Relaxed structures from a DFT study of these cases:
- MoOCl4 adsorbed on a full inhibitor layer of ethanol (bound by EtOH → C2H5O* + ½ H2; 5.9 per nm²) on bare Mo(110)
- the reaction MoOCl4 → MoOCl3* + Cl* at a full inhibitor layer of ethanol (bound by EtOH → C2H5O* + ½ H2; 5.9 per nm²) on bare Mo(110)
- MoOCl4 adsorbed on a full inhibitor layer of ethanol (bound by EtOH → C2H5O* + ½ H2; 5.9 per nm²), less one molecule per cell, on bare Mo(110)
- the reaction MoOCl4 → MoOCl3* + Cl* at a full inhibitor layer of ethanol (bound by EtOH → C2H5O* + ½ H2; 5.9 per nm²), less one molecule per cell, on bare Mo(110)

They can include metastable forms and reference structures, such as a clean host or a free molecule. Learned potentials proposed many of the starting structures, and made any amorphous part.

A slab (C18Cl4H45Mo89O10), relaxed in r2SCAN+rVV10 with the first 44 atoms held:
166
Lattice="12.9631 0 0 -6.1003 11.8623 0 0 0 27.5" pbc="T T F"
Mo 6.482 0 6
Mo 9.15 0.539 6
Mo 11.819 1.078 6
Mo 1.525 1.618 6
Mo 4.194 2.157 6
Mo 6.863 2.696 6
Mo 9.532 3.235 6
Mo -0.762 3.774 6
Mo 1.906 4.314 6
Mo 4.575 4.853 6
Mo 7.244 5.392 6
Mo -3.05 5.931 6
Mo -0.381 6.47 6
Mo 2.288 7.01 6
Mo 4.957 7.549 6
Mo 7.625 8.088 6
Mo -2.669 8.627 6
Mo 0 9.166 6
Mo 2.669 9.706 6
Mo 5.338 10.245 6
Mo -4.957 10.784 6
Mo -2.288 11.323 6
Mo 0 0 8.223
Mo 2.669 0.539 8.223
Mo 5.338 1.078 8.223
Mo 8.007 1.618 8.223
Mo 10.676 2.157 8.223
Mo 0.381 2.696 8.223
Mo 3.05 3.235 8.223
Mo 5.719 3.774 8.223
Mo 8.388 4.314 8.223
Mo -1.906 4.853 8.223
Mo 0.763 5.392 8.223
Mo 3.431 5.931 8.223
Mo 6.1 6.47 8.223
Mo 8.769 7.01 8.223
Mo -1.525 7.549 8.223
Mo 1.144 8.088 8.223
Mo 3.813 8.627 8.223
Mo 6.482 9.166 8.223
Mo -3.813 9.706 8.223
Mo -1.144 10.245 8.223
Mo 1.525 10.784 8.223
Mo 4.194 11.323 8.223
Mo 1.536 1.613 10.441
Mo 4.19 2.174 10.449
Mo 9.541 3.211 10.443
Mo 4.577 4.875 10.446
Mo -2.688 8.624 10.417
Mo 2.675 9.715 10.438
Mo -4.983 10.763 10.449
Mo 6.495 0.001 10.465
Mo 9.154 0.535 10.467
Mo 11.831 1.068 10.452
Mo 6.873 2.698 10.461
Mo -0.738 3.786 10.463
Mo 1.892 4.306 10.457
Mo 7.267 5.407 10.459
Mo 9.904 5.924 10.466
Mo -0.383 6.485 10.463
Mo 2.27 7.003 10.486
Mo 4.949 7.554 10.478
Mo 7.607 8.06 10.505
Mo 0.01 9.168 10.474
Mo 5.318 10.236 10.469
Mo -2.258 11.347 10.458
Mo 5.741 3.737 12.526
Mo -1.951 4.89 12.505
Mo -3.732 9.77 12.537
Mo 0.041 0.112 12.591
Mo 2.586 0.489 12.575
Mo 7.983 1.667 12.593
Mo 10.649 2.243 12.589
Mo 3.148 3.215 12.592
Mo 3.399 5.801 12.6
Mo -1.523 7.524 12.627
Mo 1.188 8.105 12.578
Mo -1.193 10.191 12.57
Mo 1.578 10.837 12.649
Mo 4.163 11.188 12.614
Mo 5.409 1.113 12.744
Mo 0.272 2.699 12.658
Mo 8.322 4.39 12.738
Mo 6.077 6.426 12.736
Mo 8.817 7.085 12.707
Mo 3.816 8.526 12.66
Mo 6.459 9.194 12.703
Mo 0.812 5.346 12.803
O 8.128 8.789 14.049
O -0.12 11.302 14.044
O 3.575 1.59 14.057
O 9.108 2.623 14.119
O 4.453 6.826 14.123
O 0.046 7.077 14.081
O 5.795 10.992 14.095
O 7.75 5.954 14.158
O 0.518 3.948 14.372
H -1.404 3.622 15.048
H -2.548 9.009 15.078
H 11.523 0.774 15.248
H -4.679 10.501 15.166
C -4.619 9.424 15.347
H 9.321 1.05 15.41
C 3.173 1.476 15.449
C -0.436 3.986 15.436
C 5.797 11.619 15.408
H 2.08 1.516 15.462
H 6.966 1.899 15.538
C 9.092 2.119 15.473
H 5.063 5.47 15.538
H -2.951 6.202 15.53
C 4.379 6.323 15.481
C -0.122 7.438 15.476
H -0.321 8.51 15.505
C -0.213 11.18 15.49
H 3.368 5.936 15.627
C 7.882 6.033 15.597
H 1.459 9.828 15.569
H -0.58 5.023 15.744
H -1.021 10.483 15.712
H 3.479 0.494 15.816
H 9.44 4.565 15.827
H -1.018 6.934 15.849
H 6.829 11.696 15.756
H 5.597 0.289 15.891
H 3.388 3.556 15.921
H 7.673 7.061 15.891
H 1.961 7.622 15.915
C -3.271 9.063 15.902
H 9.905 2.603 16.024
H 7.105 5.396 16.029
H 7.531 9.138 16.018
H 3.988 10.607 15.974
H 1.855 11.493 15.987
C 7.761 2.345 16.14
C 9.254 5.613 16.051
C 1.093 10.722 16.082
H 4.854 2.597 16.204
H 7.54 3.406 16.248
H 0.123 2.103 16.34
C 3.763 2.59 16.271
H 1.288 6.02 16.274
C 1.086 7.093 16.297
H 5.708 7.803 16.293
H -3.265 8.125 16.447
H 3.994 8.21 16.43
C 4.958 10.869 16.407
C 4.714 7.393 16.478
C 0.013 3.153 16.613
H -2.925 9.858 16.567
H 5.458 9.965 16.749
H 0.971 3.509 16.997
H 7.753 1.889 17.133
H 9.355 5.781 17.127
H 0.95 10.493 17.141
H 3.484 2.451 17.318
H 0.915 7.395 17.333
H 4.797 11.498 17.286
H -0.718 3.222 17.423
H 4.706 6.987 17.492
Cl -4.817 11.433 18.138
Cl -1.647 11.232 18.54
Cl 7.828 8.255 18.645
Cl -1.908 8.037 18.909
Mo -3.432 9.813 19.183
O -3.589 10.047 20.803

A slab (C18H45Mo88O9), relaxed in r2SCAN+rVV10 with the first 44 atoms held:
160
Lattice="12.9631 0 0 -6.1003 11.8623 0 0 0 25" pbc="T T F"
Mo 6.482 0 6
Mo 9.15 0.539 6
Mo 11.819 1.078 6
Mo 1.525 1.618 6
Mo 4.194 2.157 6
Mo 6.863 2.696 6
Mo 9.532 3.235 6
Mo -0.762 3.774 6
Mo 1.906 4.314 6
Mo 4.575 4.853 6
Mo 7.244 5.392 6
Mo -3.05 5.931 6
Mo -0.381 6.47 6
Mo 2.288 7.01 6
Mo 4.957 7.549 6
Mo 7.625 8.088 6
Mo -2.669 8.627 6
Mo 0 9.166 6
Mo 2.669 9.706 6
Mo 5.338 10.245 6
Mo -4.957 10.784 6
Mo -2.288 11.323 6
Mo 0 0 8.223
Mo 2.669 0.539 8.223
Mo 5.338 1.078 8.223
Mo 8.007 1.618 8.223
Mo 10.676 2.157 8.223
Mo 0.381 2.696 8.223
Mo 3.05 3.235 8.223
Mo 5.719 3.774 8.223
Mo 8.388 4.314 8.223
Mo -1.906 4.853 8.223
Mo 0.763 5.392 8.223
Mo 3.431 5.931 8.223
Mo 6.1 6.47 8.223
Mo 8.769 7.01 8.223
Mo -1.525 7.549 8.223
Mo 1.144 8.088 8.223
Mo 3.813 8.627 8.223
Mo 6.482 9.166 8.223
Mo -3.813 9.706 8.223
Mo -1.144 10.245 8.223
Mo 1.525 10.784 8.223
Mo 4.194 11.323 8.223
Mo 1.531 1.61 10.445
Mo 4.188 2.168 10.448
Mo 9.54 3.212 10.439
Mo 4.577 4.872 10.441
Mo -2.685 8.627 10.42
Mo 2.678 9.717 10.439
Mo -4.977 10.768 10.448
Mo 6.495 0 10.465
Mo 9.155 0.533 10.469
Mo 11.828 1.066 10.455
Mo 6.869 2.694 10.453
Mo -0.741 3.785 10.458
Mo 1.893 4.307 10.458
Mo 7.267 5.405 10.454
Mo 9.906 5.932 10.462
Mo -0.377 6.485 10.454
Mo 2.273 7.002 10.485
Mo 4.949 7.553 10.467
Mo 7.608 8.069 10.511
Mo 0.009 9.167 10.475
Mo 5.322 10.24 10.47
Mo -2.263 11.343 10.466
Mo 5.74 3.737 12.525
Mo -1.945 4.887 12.496
Mo 0.031 0.107 12.618
Mo 2.573 0.478 12.589
Mo 7.979 1.663 12.596
Mo 10.641 2.252 12.588
Mo 3.147 3.217 12.583
Mo 3.409 5.81 12.591
Mo -1.527 7.52 12.63
Mo 1.196 8.112 12.573
Mo 6.5 9.164 12.645
Mo -3.728 9.769 12.577
Mo -1.199 10.193 12.579
Mo 4.165 11.196 12.632
Mo 5.413 1.113 12.741
Mo 0.273 2.698 12.654
Mo 8.32 4.373 12.712
Mo 6.077 6.414 12.719
Mo 8.855 7.078 12.709
Mo 3.841 8.544 12.653
Mo 1.581 10.836 12.652
Mo 0.798 5.343 12.79
O 3.559 1.599 14.073
O 9.098 2.606 14.148
O 7.749 5.95 14.142
O 4.452 6.859 14.119
O 0.045 7.1 14.094
O 8.116 8.821 14.119
O -0.139 11.306 14.077
O 5.756 11.105 14.185
O 0.534 3.948 14.397
H -1.392 3.586 15.043
H 11.504 0.943 15.27
H -4.809 10.514 15.258
H 9.285 1.015 15.407
C 3.15 1.578 15.446
C -0.446 4.01 15.422
C -4.774 9.431 15.421
C 5.755 11.781 15.444
H 2.056 1.637 15.454
H 6.95 1.95 15.548
C 9.082 2.089 15.482
C 4.334 6.422 15.479
C -0.156 7.47 15.461
H -0.359 8.544 15.481
H -2.656 9.211 15.496
C -0.26 11.223 15.505
H 5.026 5.585 15.62
H 3.324 6.029 15.616
C 7.83 5.962 15.567
H -3.007 6.216 15.626
H 9.439 4.543 15.683
H -0.645 5.056 15.672
H 1.379 9.837 15.653
H -1.088 10.547 15.737
H 12.889 -0.001 15.803
H 3.386 3.679 15.773
H -1.058 6.965 15.823
H 5.571 0.352 15.881
H 3.439 0.614 15.876
H 7.06 5.28 15.945
H 7.584 6.97 15.907
H 1.917 7.657 15.938
H 9.909 2.546 16.042
C 9.202 5.544 16.038
H 7.294 9.142 15.983
H 3.928 10.816 16.025
H 1.808 11.505 16.001
H 4.84 2.735 16.132
C 1.03 10.755 16.131
C 7.762 2.328 16.175
C 3.749 2.741 16.201
H 3.929 8.385 16.24
C -3.509 9.076 16.166
H 7.582 3.388 16.347
H 1.242 6.058 16.289
C 1.039 7.131 16.313
H 5.63 7.929 16.284
H 0.155 2.206 16.438
C 4.614 7.558 16.426
H -3.505 8.048 16.523
C 4.895 11.072 16.465
C 0.004 3.263 16.66
H 5.363 10.151 16.811
H 0.943 3.673 17.039
H -3.395 9.74 17.027
H 7.745 1.812 17.139
H 9.254 5.559 17.131
H 0.893 10.572 17.201
H 3.46 2.696 17.255
H 0.862 7.435 17.348
H 4.728 11.719 17.33
H -0.752 3.346 17.446
H 4.501 7.232 17.464

A slab (C18Cl4H45Mo89O10, net moment 1 μB), relaxed in r2SCAN+rVV10 with the first 44 atoms held:
166
Lattice="12.9631 0 0 -6.1003 11.8623 0 0 0 27.5" pbc="T T F"
Mo 6.482 0 6
Mo 9.15 0.539 6
Mo 11.819 1.078 6
Mo 1.525 1.618 6
Mo 4.194 2.157 6
Mo 6.863 2.696 6
Mo 9.532 3.235 6
Mo -0.762 3.774 6
Mo 1.906 4.314 6
Mo 4.575 4.853 6
Mo 7.244 5.392 6
Mo -3.05 5.931 6
Mo -0.381 6.47 6
Mo 2.288 7.01 6
Mo 4.957 7.549 6
Mo 7.625 8.088 6
Mo -2.669 8.627 6
Mo 0 9.166 6
Mo 2.669 9.706 6
Mo 5.338 10.245 6
Mo -4.957 10.784 6
Mo -2.288 11.323 6
Mo 0 0 8.223
Mo 2.669 0.539 8.223
Mo 5.338 1.078 8.223
Mo 8.007 1.618 8.223
Mo 10.676 2.157 8.223
Mo 0.381 2.696 8.223
Mo 3.05 3.235 8.223
Mo 5.719 3.774 8.223
Mo 8.388 4.314 8.223
Mo -1.906 4.853 8.223
Mo 0.763 5.392 8.223
Mo 3.431 5.931 8.223
Mo 6.1 6.47 8.223
Mo 8.769 7.01 8.223
Mo -1.525 7.549 8.223
Mo 1.144 8.088 8.223
Mo 3.813 8.627 8.223
Mo 6.482 9.166 8.223
Mo -3.813 9.706 8.223
Mo -1.144 10.245 8.223
Mo 1.525 10.784 8.223
Mo 4.194 11.323 8.223
Mo 1.535 1.614 10.44
Mo 4.191 2.171 10.447
Mo 9.542 3.21 10.443
Mo 4.578 4.874 10.446
Mo -2.687 8.625 10.416
Mo 2.677 9.712 10.434
Mo -4.982 10.762 10.448
Mo 9.153 0.534 10.464
Mo 11.832 1.068 10.451
Mo 6.871 2.697 10.459
Mo -0.738 3.786 10.463
Mo 1.893 4.306 10.457
Mo 7.268 5.406 10.457
Mo 9.904 5.923 10.465
Mo -0.383 6.486 10.461
Mo 2.273 7.005 10.487
Mo 4.952 7.554 10.48
Mo 7.607 8.06 10.505
Mo 0.008 9.167 10.473
Mo 5.318 10.235 10.47
Mo -2.259 11.348 10.458
Mo 0.396 11.861 10.464
Mo 5.74 3.741 12.525
Mo -1.947 4.889 12.506
Mo -3.729 9.768 12.538
Mo 0.042 0.11 12.593
Mo 2.585 0.49 12.575
Mo 7.98 1.663 12.59
Mo 10.65 2.24 12.587
Mo 3.149 3.213 12.592
Mo 3.398 5.803 12.598
Mo -1.521 7.523 12.624
Mo 1.189 8.108 12.579
Mo -1.19 10.194 12.568
Mo 1.585 10.827 12.647
Mo 4.164 11.189 12.611
Mo 5.409 1.11 12.743
Mo 0.276 2.697 12.658
Mo 8.325 4.387 12.734
Mo 6.072 6.424 12.733
Mo 8.818 7.08 12.706
Mo 3.823 8.525 12.665
Mo 6.467 9.194 12.705
Mo 0.808 5.348 12.802
O -0.114 11.303 14.044
O 3.58 1.587 14.056
O 9.105 2.622 14.115
O 4.451 6.832 14.122
O 0.048 7.08 14.08
O 8.131 8.792 14.053
O 5.797 10.994 14.097
O 7.747 5.955 14.155
O 0.523 3.949 14.372
H -1.398 3.622 15.049
H -2.545 9.012 15.087
H -4.674 10.505 15.17
H 11.52 0.774 15.251
H 9.324 1.054 15.409
C 3.178 1.469 15.448
C -0.429 3.984 15.437
C -4.617 9.428 15.352
C 5.796 11.619 15.41
H 2.085 1.509 15.461
H 6.967 1.899 15.539
C 9.092 2.123 15.469
H 5.072 5.483 15.54
H -2.954 6.208 15.525
C 4.379 6.329 15.48
C -0.119 7.437 15.476
H -0.319 8.509 15.507
C -0.209 11.18 15.49
H 3.372 5.931 15.622
C 7.88 6.036 15.594
H 1.458 9.824 15.576
H -0.573 5.02 15.749
H -1.019 10.484 15.711
H 3.483 0.485 15.812
H 9.44 4.57 15.824
H -1.012 6.93 15.85
H 6.828 11.699 15.758
H 5.601 0.29 15.89
H 3.394 3.546 15.927
H 7.67 7.064 15.887
H 1.965 7.62 15.901
C -3.27 9.065 15.909
H 9.906 2.611 16.018
H 7.105 5.398 16.027
C 9.253 5.618 16.048
H 7.531 9.143 16.021
H 3.989 10.606 15.974
H 1.859 11.49 15.985
C 7.763 2.346 16.141
C 1.094 10.721 16.084
H 4.858 2.585 16.212
H 7.54 3.407 16.249
H 0.137 2.098 16.327
C 3.767 2.579 16.276
H 1.294 6.02 16.27
C 1.093 7.093 16.292
H 5.695 7.813 16.305
H 3.978 8.219 16.41
C 4.959 10.867 16.407
C 4.699 7.404 16.476
H -3.267 8.125 16.451
C 0.022 3.144 16.609
H -2.926 9.857 16.577
H 5.459 9.963 16.747
H 0.978 3.502 16.996
H 7.758 1.889 17.133
H 9.356 5.786 17.123
H 0.952 10.499 17.144
H 3.484 2.438 17.321
H 0.93 7.399 17.328
H 4.797 11.494 17.287
H -0.71 3.203 17.418
H 4.674 7.002 17.491
Cl -4.808 11.43 18.158
Cl -1.632 11.25 18.546
Cl 7.864 8.247 18.666
Cl -1.871 8.052 18.912
Mo -3.407 9.82 19.202
O -3.556 10.052 20.825

A slab (C18Cl4H45Mo89O10), relaxed in r2SCAN+rVV10 with the first 44 atoms held:
166
Lattice="12.9631 0 0 -6.1003 11.8623 0 0 0 27.5" pbc="T T F"
Mo 6.482 0 6
Mo 9.15 0.539 6
Mo 11.819 1.078 6
Mo 1.525 1.618 6
Mo 4.194 2.157 6
Mo 6.863 2.696 6
Mo 9.532 3.235 6
Mo -0.762 3.774 6
Mo 1.906 4.314 6
Mo 4.575 4.853 6
Mo 7.244 5.392 6
Mo -3.05 5.931 6
Mo -0.381 6.47 6
Mo 2.288 7.01 6
Mo 4.957 7.549 6
Mo 7.625 8.088 6
Mo -2.669 8.627 6
Mo 0 9.166 6
Mo 2.669 9.706 6
Mo 5.338 10.245 6
Mo -4.957 10.784 6
Mo -2.288 11.323 6
Mo 0 0 8.223
Mo 2.669 0.539 8.223
Mo 5.338 1.078 8.223
Mo 8.007 1.618 8.223
Mo 10.676 2.157 8.223
Mo 0.381 2.696 8.223
Mo 3.05 3.235 8.223
Mo 5.719 3.774 8.223
Mo 8.388 4.314 8.223
Mo -1.906 4.853 8.223
Mo 0.763 5.392 8.223
Mo 3.431 5.931 8.223
Mo 6.1 6.47 8.223
Mo 8.769 7.01 8.223
Mo -1.525 7.549 8.223
Mo 1.144 8.088 8.223
Mo 3.813 8.627 8.223
Mo 6.482 9.166 8.223
Mo -3.813 9.706 8.223
Mo -1.144 10.245 8.223
Mo 1.525 10.784 8.223
Mo 4.194 11.323 8.223
Mo 9.153 0.562 10.442
Mo 11.838 1.069 10.423
Mo 1.535 1.611 10.444
Mo 4.191 2.173 10.445
Mo 9.526 3.226 10.447
Mo 2.275 7.007 10.447
Mo -2.679 8.625 10.416
Mo -4.959 10.742 10.429
Mo 6.488 -0.001 10.46
Mo 6.862 2.705 10.468
Mo -0.756 3.76 10.494
Mo 1.906 4.313 10.474
Mo 4.571 4.88 10.46
Mo 7.257 5.42 10.471
Mo 9.9 5.934 10.466
Mo -0.386 6.46 10.473
Mo 4.952 7.55 10.48
Mo 7.622 8.071 10.482
Mo -0.002 9.163 10.464
Mo 2.686 9.719 10.451
Mo 5.329 10.238 10.459
Mo -2.276 11.337 10.474
Mo 0.019 0.105 12.5
Mo 5.744 3.711 12.492
Mo 1.206 8.131 12.549
Mo 2.615 0.498 12.557
Mo 7.98 1.636 12.595
Mo 3.092 3.199 12.626
Mo -1.865 4.804 12.594
Mo 8.855 7.01 12.581
Mo -1.519 7.515 12.611
Mo 3.749 8.603 12.59
Mo -3.803 9.758 12.613
Mo -1.226 10.177 12.582
Mo 1.48 10.882 12.635
Mo 4.139 11.289 12.605
Mo 10.6 2.041 12.69
Mo 0.352 2.772 12.712
Mo 8.506 4.311 12.729
Mo 0.839 5.464 12.72
Mo 3.457 5.858 12.665
Mo 6.077 6.465 12.743
Mo 6.498 9.148 12.712
Mo 5.371 1.102 12.766
O 4.82 9.784 14.02
O 3.597 1.57 14.111
O 9.063 2.634 14.138
O -0.323 4.355 14.086
O 7.792 5.95 14.082
O 0.062 7.184 14.085
O -0.164 11.283 14.082
O 7.985 9.109 14.274
O 4.748 6.059 14.373
Cl 12.233 1.353 14.562
H 3.978 4.277 15.058
H 5.732 4.391 15.122
C 4.8 4.967 15.288
H -0.185 8.772 15.336
H -4.923 10.905 15.289
C 3.163 1.144 15.427
H 2.069 1.179 15.441
C -0.004 7.701 15.429
C 4.72 10.026 15.447
H 3.456 0.098 15.535
C 9.128 2.267 15.536
C -0.414 4.361 15.528
C 7.938 6.149 15.502
H -2.916 6.555 15.483
H -2.73 9.609 15.525
C -4.862 9.832 15.509
C -0.146 11.27 15.528
H 9.424 1.216 15.573
H 2.117 7.792 15.627
H 3.755 10.5 15.624
H 7.002 2.052 15.661
H 1.722 4.423 15.713
H 9.64 4.851 15.696
H 7.652 7.183 15.709
H 1.566 9.974 15.655
H 5.499 10.743 15.715
H 1.937 11.694 15.747
H -1.231 3.698 15.808
H -0.685 5.373 15.823
H 5.654 0.398 15.868
H -0.881 7.268 15.922
H 4.044 8.052 15.949
H -0.9 10.558 15.872
H 9.931 2.84 16.004
H 7.231 5.488 16
C 9.344 5.867 15.961
H 5.782 8.239 15.985
C 1.222 10.932 16.049
H 1.005 2.839 16.064
H 7.253 9.582 16.149
C 7.817 2.495 16.239
C 0.871 3.913 16.173
C 1.261 7.428 16.198
C 4.842 8.742 16.216
C -3.57 9.499 16.22
H 4.805 2.128 16.442
H 7.608 3.558 16.36
H 1.4 6.364 16.375
C 3.726 1.992 16.541
H 3.26 2.973 16.57
H -3.568 8.473 16.588
C 4.69 5.42 16.729
H 3.713 5.873 16.91
H 9.415 5.973 17.047
H 5.452 6.156 16.982
H -3.433 10.17 17.072
H 1.216 10.886 17.141
H 7.854 2.035 17.229
H 0.844 4.139 17.241
H 1.235 7.942 17.162
H 4.799 8.952 17.287
H 4.801 4.566 17.4
H 3.521 1.501 17.496
Cl 0.365 0.39 17.825
O 11.323 2.985 18.079
Cl 10.053 0.042 18.214
Mo 11.65 1.576 18.92
Cl 11.906 1.482 21.181

A slab (C18Cl4H45Mo89O10, net moment 1.9 μB), relaxed in r2SCAN+rVV10 with the first 44 atoms held:
166
Lattice="12.9631 0 0 -6.1003 11.8623 0 0 0 27.5" pbc="T T F"
Mo 6.482 0 6
Mo 9.15 0.539 6
Mo 11.819 1.078 6
Mo 1.525 1.618 6
Mo 4.194 2.157 6
Mo 6.863 2.696 6
Mo 9.532 3.235 6
Mo -0.762 3.774 6
Mo 1.906 4.314 6
Mo 4.575 4.853 6
Mo 7.244 5.392 6
Mo -3.05 5.931 6
Mo -0.381 6.47 6
Mo 2.288 7.01 6
Mo 4.957 7.549 6
Mo 7.625 8.088 6
Mo -2.669 8.627 6
Mo 0 9.166 6
Mo 2.669 9.706 6
Mo 5.338 10.245 6
Mo -4.957 10.784 6
Mo -2.288 11.323 6
Mo 0 0 8.223
Mo 2.669 0.539 8.223
Mo 5.338 1.078 8.223
Mo 8.007 1.618 8.223
Mo 10.676 2.157 8.223
Mo 0.381 2.696 8.223
Mo 3.05 3.235 8.223
Mo 5.719 3.774 8.223
Mo 8.388 4.314 8.223
Mo -1.906 4.853 8.223
Mo 0.763 5.392 8.223
Mo 3.431 5.931 8.223
Mo 6.1 6.47 8.223
Mo 8.769 7.01 8.223
Mo -1.525 7.549 8.223
Mo 1.144 8.088 8.223
Mo 3.813 8.627 8.223
Mo 6.482 9.166 8.223
Mo -3.813 9.706 8.223
Mo -1.144 10.245 8.223
Mo 1.525 10.784 8.223
Mo 4.194 11.323 8.223
Mo 9.154 0.564 10.44
Mo 11.838 1.068 10.424
Mo 1.535 1.609 10.444
Mo 4.19 2.172 10.444
Mo 9.529 3.228 10.445
Mo 2.272 7.008 10.449
Mo -2.685 8.622 10.418
Mo -4.961 10.742 10.423
Mo 6.491 0 10.457
Mo 6.862 2.706 10.467
Mo -0.759 3.758 10.496
Mo 1.904 4.313 10.477
Mo 4.569 4.88 10.459
Mo 7.263 5.423 10.482
Mo 9.901 5.93 10.468
Mo -0.391 6.46 10.476
Mo 4.951 7.546 10.483
Mo 7.622 8.063 10.485
Mo -0.003 9.162 10.462
Mo 2.688 9.718 10.451
Mo 5.329 10.237 10.456
Mo -2.271 11.342 10.466
Mo 0.029 0.096 12.506
Mo 5.739 3.705 12.491
Mo 1.205 8.131 12.548
Mo 2.612 0.502 12.556
Mo 7.978 1.637 12.59
Mo 3.095 3.197 12.625
Mo -1.878 4.805 12.596
Mo 8.832 7.039 12.64
Mo -1.525 7.519 12.613
Mo 3.755 8.6 12.595
Mo -3.79 9.759 12.577
Mo -1.22 10.18 12.575
Mo 1.487 10.878 12.633
Mo 4.141 11.285 12.601
Mo 10.599 2.041 12.688
Mo 0.342 2.772 12.712
Mo 8.512 4.321 12.73
Mo 0.84 5.459 12.724
Mo 3.446 5.858 12.669
Mo 6.482 9.141 12.689
Mo 5.372 1.101 12.764
Mo 6.061 6.446 12.753
O 4.83 9.793 14.024
O 3.602 1.559 14.107
O 9.058 2.624 14.138
O -0.327 4.35 14.084
O 7.776 5.92 14.096
O 0.054 7.172 14.071
O -0.157 11.279 14.077
O 8.065 8.937 14.191
O 4.734 6.046 14.38
Cl 12.226 1.342 14.559
H 3.933 4.278 15.067
H 5.688 4.361 15.131
C 4.767 4.954 15.297
H -0.193 8.745 15.34
H -4.92 10.691 15.274
H 2.074 1.139 15.43
C 3.167 1.112 15.418
C -0.021 7.672 15.423
H 3.466 0.066 15.512
H 9.406 1.169 15.539
C 9.116 2.223 15.529
C -0.41 4.339 15.529
C 7.929 6.074 15.522
H -2.918 6.441 15.493
H -2.66 9.52 15.463
C -4.798 9.618 15.464
C 4.765 10.027 15.455
C -0.14 11.236 15.524
H 6.989 2.012 15.637
H 2.098 7.72 15.622
H 1.569 9.931 15.613
H 1.726 4.396 15.709
H 9.609 4.745 15.681
H 3.834 10.559 15.652
H 5.593 10.691 15.715
H -1.228 3.676 15.805
H -0.678 5.347 15.837
H 7.65 7.1 15.767
H 1.943 11.644 15.786
H 5.669 0.359 15.885
H -0.905 7.239 15.901
H 5.711 8.163 15.937
H -0.904 10.526 15.851
H 1.009 2.808 16.04
H 9.919 2.781 16.015
H 7.215 5.404 16
C 9.333 5.76 15.966
H 3.965 8.105 15.978
C 1.221 10.871 16.044
H 7.332 9.3 16.093
C 7.803 2.436 16.232
C 0.875 3.881 16.163
C 1.235 7.38 16.198
C 4.822 8.733 16.212
C -3.487 9.345 16.159
H 4.805 2.092 16.441
H 7.596 3.494 16.386
H 1.353 6.317 16.389
C 3.727 1.949 16.542
H -3.419 8.318 16.515
H 3.255 2.928 16.58
C 4.663 5.413 16.736
H 3.698 5.89 16.914
H 5.443 6.13 16.993
H -3.39 10.012 17.019
H 9.416 5.844 17.053
H 1.204 10.779 17.132
H 7.833 1.946 17.208
H 0.847 4.091 17.234
H 1.22 7.906 17.155
H 4.838 8.937 17.285
H 4.75 4.557 17.409
H 3.526 1.449 17.491
Cl 0.54 0.254 17.747
O 11.357 2.918 17.996
Cl 3.847 11.729 18.281
Mo 11.669 1.399 18.672
Cl 12.136 1.424 20.92
